Relaxed structures from a DFT study of the 180° domain wall on (21-30) in wurtzite Al0.917Y0.083N

They can include metastable forms and reference structures, such as a clean host or a free molecule. Learned potentials proposed many of the starting structures, and made any amorphous part.

The alloy with the wall at one place (Al99N108Y9), relaxed in r2SCAN+rVV10:
216
Lattice="10.0758 0 0 0 8.3621 0 -0.0194 2.9316 28.0229" pbc="T T T"
N 2.702 0.285 0.386
Al 4.606 0.298 0.37
N 7.749 0.298 0.372
Al 9.675 0.296 0.424
N 5.245 2.036 0.722
Al 7.156 2.026 0.734
Al 2.113 2.022 0.771
N 0.216 1.96 0.932
N 2.607 5.628 1.452
Al 4.639 5.638 1.451
N 7.532 5.637 1.477
Y 9.822 5.62 1.502
N 5.17 7.447 1.734
Al 7.089 7.464 1.68
Al 2.159 7.482 1.755
N 0.305 7.644 1.806
N 2.765 2.602 2.438
Al 4.645 2.614 2.426
N 7.751 2.649 2.407
Al 9.671 2.549 2.57
Al 2.178 4.351 2.846
N 5.177 4.41 2.801
Al 7.097 4.366 2.783
N 0.334 4.185 3.029
N 7.834 8.164 3.267
N 2.684 8.018 3.492
Al 4.579 8.024 3.471
Al 9.713 8.08 3.485
Al 2.109 1.441 3.8
N 5.253 1.424 3.792
Al 7.167 1.469 3.781
N 0.213 1.416 3.945
N 7.842 4.726 4.473
N 2.69 5.009 4.537
Al 4.58 4.997 4.519
Al 9.725 4.877 4.599
N 5.032 6.8 4.833
N 0.107 6.769 4.866
Al 2.104 6.797 4.851
Y 7.256 6.791 4.86
N 2.742 2.039 5.454
Al 4.651 2.015 5.499
N 7.757 1.947 5.557
Al 9.674 2.001 5.612
N 5.248 3.797 5.849
Al 7.166 3.723 5.894
Al 2.12 3.786 5.871
N 0.218 3.761 5.991
N 2.653 7.416 6.593
Al 4.576 7.399 6.566
Al 9.732 7.405 6.67
N 5.255 0.801 6.845
Al 2.132 0.885 6.809
N 7.863 7.467 6.847
N 0.224 0.832 6.975
Al 7.154 0.826 6.963
N 2.732 4.419 7.527
Al 4.639 4.41 7.545
N 7.758 4.408 7.593
Al 9.673 4.396 7.646
Al 2.124 6.131 7.921
N 5.248 6.184 7.882
N 0.215 6.171 8.002
Al 7.154 6.183 7.999
N 2.839 1.623 8.35
Al 4.696 1.469 8.533
Al 9.577 1.438 8.645
N 7.678 1.473 8.655
Al 2.127 3.254 8.889
N 5.245 3.252 8.906
N 0.195 3.191 8.993
Al 7.137 3.25 8.983
N 2.807 6.518 9.623
Al 4.677 6.704 9.627
N 7.684 6.747 9.714
Al 9.587 6.756 9.69
Y 2.14 8.588 9.837
N 5.178 8.538 9.903
Al 7.13 8.564 9.987
N 9.994 8.569 10.016
N 2.679 3.736 10.637
Al 4.611 3.786 10.609
N 7.769 3.822 10.682
Al 9.657 3.803 10.693
Al 2.125 5.471 11.013
N 5.232 5.553 11.034
N 0.187 5.593 11.059
Al 7.117 5.561 11.06
Al 4.72 9.209 11.629
N 7.622 9.158 11.729
Al 9.508 9.164 11.729
N 2.869 9.411 11.672
N 5.326 2.585 11.83
Al 2.003 2.633 12.026
Al 7.166 2.612 12.021
N 0.084 2.569 12.052
N 2.789 5.871 12.745
Al 9.56 6.193 12.747
Al 4.674 6.15 12.765
N 7.682 6.187 12.751
Y 2.198 7.975 13.098
N 5.143 7.996 13.092
Al 7.093 7.962 13.111
N 10.051 7.985 13.108
N 2.35 3.142 13.788
Y 4.575 3.173 13.813
N 7.678 3.175 13.8
Al 9.608 3.175 13.802
Al 1.914 4.878 14.082
N 10.063 4.998 14.106
Al 7.216 5.005 14.152
N 5.338 5.177 14.193
N 7.709 8.545 14.804
Al 9.598 8.597 14.826
Al 4.71 8.569 14.907
N 2.836 8.848 14.93
N 0.049 1.996 15.227
Al 7.199 1.951 15.207
Al 1.972 2.052 15.238
N 5.341 1.855 15.351
N 2.026 5.259 15.886
Al 0.136 5.511 15.947
Al 5.398 5.609 15.992
N 7.343 5.584 15.994
N 4.829 7.326 16.317
Al 7.81 7.377 16.27
N 9.854 7.374 16.317
Y 2.584 7.296 16.39
Al 0.185 2.6 17.047
Al 5.364 2.583 17.048
N 7.299 2.62 16.971
N 2.107 2.56 17.069
Al 2.76 4.288 17.293
Al 7.832 4.341 17.32
N 4.676 4.357 17.267
N 9.713 4.378 17.367
N 7.167 8.142 17.83
Al 5.291 8.04 17.976
Al 0.258 8.015 18.103
N 2.129 8.086 18.345
Al 7.812 9.814 18.32
Al 2.763 9.821 18.445
N 4.675 9.796 18.39
N 9.702 9.769 18.391
N 7.085 4.723 18.988
Al 5.216 4.916 19.028
Al 0.312 4.982 19.044
N 2.241 5.003 19.033
N 4.788 6.787 19.415
Y 7.676 6.764 19.444
N 9.885 6.755 19.406
Al 2.796 6.796 19.508
N 7.194 10.308 20.048
Al 0.241 10.378 20.086
N 2.145 10.422 20.139
Al 5.277 10.361 20.1
Al 7.78 3.715 20.392
N 4.657 3.778 20.444
N 9.711 3.798 20.393
Al 2.757 3.811 20.454
Al 0.292 7.391 21.105
N 2.197 7.391 21.207
Al 5.227 7.417 21.213
N 7.099 7.497 21.424
N 9.721 9.165 21.431
Al 2.752 9.201 21.468
N 4.634 9.196 21.455
Al 7.781 9.234 21.475
Al 0.212 4.4 22.105
Al 5.27 4.405 22.135
N 7.195 4.419 22.068
N 2.126 4.413 22.15
N 9.705 6.2 22.415
Al 2.746 6.168 22.527
N 4.624 6.159 22.494
Al 7.774 6.153 22.529
N 7.088 9.978 23.027
Al 0.301 9.777 23.112
Al 5.215 9.832 23.147
N 2.208 9.802 23.182
N 9.703 3.158 23.435
Al 2.746 3.232 23.516
N 4.643 3.245 23.519
Al 7.777 3.261 23.466
Al 0.286 6.774 24.098
N 7.039 6.529 24.188
Al 5.19 6.723 24.209
N 2.198 6.76 24.247
N 9.948 8.586 24.482
Al 2.744 8.578 24.558
N 4.716 8.577 24.559
Y 7.712 8.565 24.578
Al 0.216 3.776 25.123
N 7.151 3.715 25.232
N 2.127 3.807 25.236
Al 5.249 3.775 25.243
N 9.578 5.489 25.218
Al 7.706 5.474 25.509
Al 2.775 5.566 25.627
N 4.669 5.558 25.621
Al 0.293 9.28 26.203
N 2.194 9.18 26.311
Al 5.178 9.222 26.34
N 7.009 9.311 26.514
Al 2.723 10.985 26.602
N 4.624 10.99 26.59
Al 7.779 10.987 26.631
N 9.735 11.044 26.562
Y -0.013 6.17 27.205
N 2.264 6.174 27.338
Al 5.267 6.196 27.299
N 7.283 6.196 27.273
N 9.504 8.221 27.41
Al 2.775 7.941 27.655
N 4.683 7.956 27.672
Al 7.637 8.055 27.691
